Relaxed structures: InAsS3

In InAsS3, one As atom in 8 was replaced by Si, Sb or Bi. All runs used one cell of 40 atoms, in which the atoms and the lattice relaxed.

InAsS3 (Pnma), relaxed in r2SCAN+D3(BJ):
{"group": "Pnma", "cell": {"a": 9.501, "b": 3.676, "c": 13.197}, "sites": [["As", "4c", 0.0483, 0.75, 0.6341], ["In", "4c", 0.1467, 0.75, 0.0413], ["S", "4c", 0.0009, 0.75, 0.8794], ["S", "4c", 0.1584, 0.75, 0.4808], ["S", "4c", 0.1838, 0.25, 0.7001]]}

InAsS3 (Pnma), relaxed in rVV10:
{"group": "Pnma", "cell": {"a": 9.727, "b": 3.788, "c": 12.811}, "sites": [["As", "4c", 0.0451, 0.75, 0.6346], ["In", "4c", 0.1501, 0.75, 0.0397], ["S", "4c", 0.0062, 0.25, 0.124], ["S", "4c", 0.1571, 0.75, 0.4717], ["S", "4c", 0.1814, 0.25, 0.7027]]}

InAsS3 (Pnma), relaxed in r2SCAN+D4:
{"group": "Pnma", "cell": {"a": 9.518, "b": 3.679, "c": 13.329}, "sites": [["As", "4c", 0.049, 0.75, 0.6334], ["In", "4c", 0.1459, 0.75, 0.0418], ["S", "4c", 0.002, 0.75, 0.8803], ["S", "4c", 0.1593, 0.75, 0.482], ["S", "4c", 0.1835, 0.25, 0.6993]]}

Si substituting for As in InAsS3 (Pnma), 1 in 8, spin-polarized, relaxed in r2SCAN+D3(BJ):
40
Lattice="0 -7.4283 0 9.2957 0 0.3545 0.4598 3.7141 13.3806" pbc="T T T"
S 3.228 -4.905 0.297
S 3.228 -0.666 0.297
In 7.627 -4.672 1.008
In 7.627 -0.9 1.008
Si 4.771 -6.5 1.16
As 4.581 -2.786 1.576
S 9.043 -6.5 2.111
S 9.073 -2.786 2.065
S 5.52 -4.885 2.585
S 5.52 -0.687 2.585
S 2.197 -4.642 4.096
S 2.197 -0.929 4.096
As 0.942 -2.786 4.974
As 0.936 0.929 4.978
S 5.324 -2.786 5.419
S 5.339 0.929 5.49
In 3.805 -4.644 6.255
In 3.805 -0.927 6.255
S 8.306 -4.647 6.943
S 8.306 -0.924 6.943
S 1.991 -2.786 6.983
S 1.983 0.929 6.987
In 6.479 -2.786 7.678
In 6.472 0.929 7.734
S 4.97 -4.638 8.616
S 4.97 -0.934 8.616
As 9.311 -4.639 8.967
As 9.311 -0.933 8.967
S 8.043 -2.786 9.786
S 8.049 0.929 9.818
S 3.102 -2.786 10.715
S 3.212 0.929 10.999
As 4.495 -1.049 11.365
As 4.495 2.906 11.365
S 9.583 -0.969 12.26
S 9.583 2.826 12.26
In 1.486 0.929 12.897
In 1.621 -2.786 13.016
S 6.658 -2.786 12.981
S 6.512 0.929 13.261

Si substituting for As in InAsS3 (Pnma), 1 in 8, spin-polarized, relaxed in rVV10:
40
Lattice="0 -7.6087 0 9.4901 0 0.2713 0.3576 3.8043 13.1727" pbc="T T T"
S 3.203 -5.002 0.383
S 3.203 -0.705 0.383
In 7.777 -4.768 0.94
In 7.777 -0.938 0.94
Si 4.837 -6.658 1.138
As 4.716 -2.853 1.589
S 9.172 -6.658 2.045
S 9.183 -2.853 2.05
S 5.688 -5.006 2.531
S 5.688 -0.7 2.531
S 2.174 -4.753 3.959
S 2.174 -0.954 3.959
As 0.882 -2.853 4.85
As 0.876 0.951 4.852
S 5.338 -2.853 5.245
S 5.347 0.951 5.329
In 3.811 -4.754 6.132
In 3.811 -0.952 6.132
S 8.454 -4.76 6.642
S 8.454 -0.947 6.642
S 1.977 -2.853 6.915
S 1.963 0.951 6.917
In 6.597 -2.853 7.49
In 6.577 0.951 7.56
S 5.097 -4.746 8.484
S 5.097 -0.961 8.484
As 9.519 -4.753 8.693
As 9.519 -0.954 8.693
S 8.232 -2.853 9.555
S 8.235 0.951 9.584
S 3.124 -2.853 10.503
S 3.128 0.951 10.735
As 4.517 -1.032 11.253
As 4.517 2.934 11.253
S 9.657 -0.977 11.987
S 9.657 2.879 11.987
S 6.519 -2.853 12.607
In 1.431 0.951 12.734
In 1.53 -2.853 12.793
S 6.473 0.951 12.927

Si substituting for As in InAsS3 (Pnma), 1 in 8, spin-polarized, relaxed in r2SCAN+D4:
40
Lattice="0 -7.4386 0 9.3236 0 0.3629 0.4701 3.7193 13.4599" pbc="T T T"
S 3.245 -4.915 0.295
S 3.245 -0.664 0.295
In 7.653 -4.68 1.012
In 7.653 -0.899 1.012
Si 4.792 -6.509 1.16
As 4.603 -2.789 1.577
S 9.074 -6.509 2.111
S 9.101 -2.789 2.06
S 5.539 -4.893 2.588
S 5.539 -0.686 2.588
S 2.213 -4.648 4.143
S 2.213 -0.93 4.143
As 0.96 -2.789 5.021
As 0.954 0.93 5.025
S 5.34 -2.789 5.465
S 5.355 0.93 5.531
In 3.826 -4.651 6.306
In 3.826 -0.928 6.306
S 8.329 -4.653 6.994
S 2.004 -2.789 7.028
S 8.329 -0.926 6.994
S 1.996 0.93 7.032
In 6.495 -2.789 7.728
In 6.489 0.93 7.779
S 4.989 -4.644 8.665
S 4.989 -0.935 8.665
As 9.33 -4.645 9.017
As 9.33 -0.934 9.017
S 8.064 -2.789 9.839
S 8.07 0.93 9.869
S 3.127 -2.789 10.795
S 3.237 0.93 11.087
As 4.516 -1.052 11.457
As 4.516 2.912 11.457
S 9.616 -0.976 12.336
S 9.616 2.836 12.336
In 1.481 0.93 12.954
In 1.634 -2.789 13.085
S 6.69 -2.789 13.062
S 6.546 0.93 13.345

Sb substituting for As in InAsS3 (Pnma), 1 in 8, relaxed in r2SCAN+D3(BJ):
40
Lattice="0 -7.4005 0 9.452 0 -0.0159 -0.0203 3.7003 13.2566" pbc="T T T"
S 3.221 -4.629 0.238
S 3.221 -0.921 0.238
In 8.059 -4.632 0.523
In 8.059 -0.919 0.523
S 0.046 -2.775 1.539
S 0.027 -6.475 1.565
Sb 5.002 -6.475 1.913
As 5.263 -2.775 1.874
S 6.551 -4.533 2.711
S 6.551 -1.017 2.711
S 1.695 -4.627 3.976
S 1.695 -0.923 3.976
As 0.407 -2.775 4.844
As 0.413 0.925 4.842
S 4.701 -2.775 5.024
S 4.728 0.925 5.027
In 3.308 -4.624 6.063
In 3.308 -0.927 6.063
S 7.94 -4.626 6.349
S 7.94 -0.925 6.349
S 1.459 -2.775 6.864
S 1.475 0.925 6.861
In 6.09 -2.775 7.159
In 6.103 0.925 7.18
S 4.691 -4.628 8.195
S 4.691 -0.923 8.195
As 8.997 -4.62 8.369
As 8.997 -0.93 8.369
S 7.71 -2.775 9.235
S 7.721 0.925 9.246
S 3.024 -2.775 10.607
S 3.015 0.925 10.623
As 4.292 -0.932 11.506
As 4.292 2.782 11.506
S 9.408 -0.936 11.611
S 9.408 2.786 11.611
In 1.339 0.925 12.635
In 1.364 -2.775 12.662
S 6.221 -2.775 12.997
S 6.205 0.925 13.041

Sb substituting for As in InAsS3 (Pnma), 1 in 8, relaxed in rVV10:
40
Lattice="0 -7.6136 0 9.6933 0 -0.0135 -0.018 3.8068 12.908" pbc="T T T"
S 3.3 -4.759 0.324
S 3.3 -0.952 0.324
In 8.227 -4.765 0.491
In 8.227 -0.945 0.491
S 9.672 -2.855 1.525
S 9.642 -6.662 1.559
As 5.361 -2.855 1.812
Sb 5.104 -6.662 1.851
S 6.683 -4.654 2.666
S 6.683 -1.056 2.666
S 1.743 -4.763 3.843
S 1.743 -0.947 3.843
As 0.41 -2.855 4.703
As 0.418 0.952 4.707
S 4.763 -2.855 4.867
S 4.798 0.952 4.889
In 3.371 -4.756 5.945
In 3.371 -0.954 5.945
S 8.165 -4.759 6.078
S 8.165 -0.951 6.078
S 1.492 -2.855 6.793
S 1.514 0.952 6.794
In 6.289 -2.855 6.956
In 6.298 0.952 7.001
S 4.889 -4.756 8.04
S 4.889 -0.955 8.04
As 9.26 -4.751 8.159
As 9.26 -0.96 8.159
S 7.937 -2.855 9.028
S 7.953 0.952 9.048
S 3.097 -2.855 10.283
S 3.092 0.952 10.295
As 4.406 -0.96 11.179
As 4.406 2.863 11.179
S 0.016 -0.969 11.28
S 0.016 2.873 11.28
In 1.388 0.952 12.309
In 1.426 -2.855 12.356
S 6.378 -2.855 12.528
S 6.355 0.952 12.575

Sb substituting for As in InAsS3 (Pnma), 1 in 8, relaxed in r2SCAN+D4:
40
Lattice="0 -7.4061 0 9.4637 0 -0.0176 -0.0224 3.7031 13.3704" pbc="T T T"
S 3.229 -4.634 0.234
S 3.229 -0.921 0.234
In 8.087 -4.635 0.528
In 8.087 -0.919 0.528
S 0.065 -2.777 1.536
S 0.046 -6.48 1.563
Sb 5.026 -6.48 1.921
As 5.286 -2.777 1.884
S 6.571 -4.537 2.723
S 6.571 -1.018 2.723
S 1.68 -4.63 4.024
S 1.68 -0.924 4.024
As 0.399 -2.777 4.902
As 0.404 0.926 4.9
S 4.708 -2.777 5.071
S 4.732 0.926 5.071
In 3.309 -4.627 6.102
In 3.309 -0.927 6.102
S 7.933 -4.629 6.414
S 7.933 -0.926 6.414
S 1.456 -2.777 6.913
S 1.472 0.926 6.909
In 6.078 -2.777 7.223
In 6.092 0.926 7.239
S 4.675 -4.632 8.248
S 4.675 -0.922 8.248
As 8.992 -4.624 8.429
As 8.992 -0.93 8.429
S 7.709 -2.777 9.3
S 7.718 0.926 9.31
S 3.043 -2.777 10.714
S 3.031 0.926 10.732
As 4.303 -0.933 11.623
As 4.303 2.784 11.623
S 9.417 -0.937 11.716
S 9.417 2.788 11.716
In 1.34 0.926 12.736
In 1.366 -2.777 12.761
S 6.24 -2.777 13.123
S 6.224 0.926 13.167

Bi substituting for As in InAsS3 (Pnma), 1 in 8, relaxed in r2SCAN+D3(BJ):
40
Lattice="0 -7.4307 0 9.4465 0 -0.0341 -0.0432 3.7154 13.2356" pbc="T T T"
S 3.226 -4.653 0.252
S 3.226 -0.92 0.252
In 8.066 -4.656 0.493
In 8.066 -0.918 0.493
S 0.053 -6.502 1.536
S 0.077 -2.787 1.497
Bi 4.944 -6.502 1.94
As 5.33 -2.787 1.915
S 6.618 -4.518 2.723
S 6.618 -1.055 2.723
S 1.644 -4.648 3.973
S 1.644 -0.925 3.973
As 0.357 -2.787 4.838
As 0.364 0.929 4.842
S 4.654 -2.787 4.999
S 4.671 0.929 5
In 3.26 -4.638 6.046
In 3.26 -0.935 6.046
S 7.902 -4.645 6.313
S 7.902 -0.928 6.313
S 1.416 -2.787 6.855
S 1.436 0.929 6.854
In 6.052 -2.787 7.127
In 6.074 0.929 7.147
S 4.661 -4.652 8.159
S 4.661 -0.921 8.159
As 8.96 -4.639 8.339
As 8.96 -0.934 8.339
S 7.672 -2.787 9.195
S 7.687 0.929 9.211
S 3.057 -2.787 10.598
S 3.037 0.929 10.632
As 4.312 -0.942 11.522
S 9.393 -0.944 11.543
As 4.312 2.8 11.522
S 9.393 2.802 11.543
In 1.352 -2.787 12.605
In 1.314 0.929 12.57
S 6.242 -2.787 12.921
S 6.194 0.929 13.021

Bi substituting for As in InAsS3 (Pnma), 1 in 8, relaxed in rVV10:
40
Lattice="0 -7.6368 0 9.6989 0 -0.0293 -0.0388 3.8184 12.9029" pbc="T T T"
S 3.301 -4.778 0.329
S 3.301 -0.95 0.329
In 8.236 -4.786 0.465
In 8.236 -0.942 0.465
S 9.664 -6.682 1.524
S 0.003 -2.864 1.5
Bi 5.058 -6.682 1.88
As 5.425 -2.864 1.851
S 6.749 -4.63 2.683
S 6.749 -1.097 2.683
S 1.712 -4.778 3.846
S 1.712 -0.95 3.846
As 0.378 -2.864 4.695
As 0.386 0.955 4.709
S 4.732 -2.864 4.859
S 4.753 0.955 4.882
In 3.337 -4.764 5.946
In 3.337 -0.963 5.946
S 8.142 -4.776 6.054
S 8.142 -0.952 6.054
S 1.458 -2.864 6.787
S 1.486 0.955 6.793
In 6.266 -2.864 6.939
In 6.286 0.955 6.984
S 4.873 -4.775 8.022
S 4.873 -0.952 8.022
As 9.241 -4.765 8.138
As 9.241 -0.963 8.138
S 7.918 -2.864 8.999
S 7.938 0.955 9.027
S 3.114 -2.864 10.28
S 3.102 0.955 10.309
S 0.002 -0.979 11.25
As 4.413 -0.969 11.197
S 0.002 2.888 11.25
As 4.413 2.878 11.197
In 1.412 -2.864 12.325
In 1.353 0.955 12.259
S 6.41 -2.864 12.468
S 6.35 0.955 12.572

Bi substituting for As in InAsS3 (Pnma), 1 in 8, relaxed in r2SCAN+D4:
40
Lattice="0 -7.4393 0 9.4511 0 -0.0351 -0.0442 3.7196 13.3516" pbc="T T T"
S 3.239 -4.661 0.252
S 3.239 -0.918 0.252
In 8.093 -4.661 0.499
In 8.093 -0.919 0.499
S 0.079 -6.509 1.532
S 0.103 -2.79 1.491
As 5.353 -2.79 1.928
Bi 4.964 -6.509 1.95
S 6.638 -4.524 2.736
S 6.638 -1.056 2.736
S 1.617 -4.652 4.024
S 1.617 -0.927 4.024
As 0.339 -2.79 4.902
As 0.346 0.93 4.904
S 4.654 -2.79 5.045
S 4.667 0.93 5.04
In 3.254 -4.643 6.081
In 3.254 -0.936 6.081
S 7.885 -4.65 6.38
S 7.885 -0.929 6.38
S 1.408 -2.79 6.907
S 1.428 0.93 6.905
In 6.03 -2.79 7.192
In 6.053 0.93 7.206
S 4.635 -4.659 8.209
S 4.635 -0.921 8.209
As 8.945 -4.645 8.401
As 8.945 -0.935 8.401
S 7.66 -2.79 9.262
S 7.673 0.93 9.276
S 3.086 -2.79 10.712
S 3.064 0.93 10.748
As 4.332 -0.944 11.648
S 9.401 -0.946 11.648
As 4.332 2.803 11.648
S 9.401 2.806 11.648
In 1.361 -2.79 12.705
In 1.319 0.93 12.666
S 6.261 -2.79 13.053
S 6.214 0.93 13.152
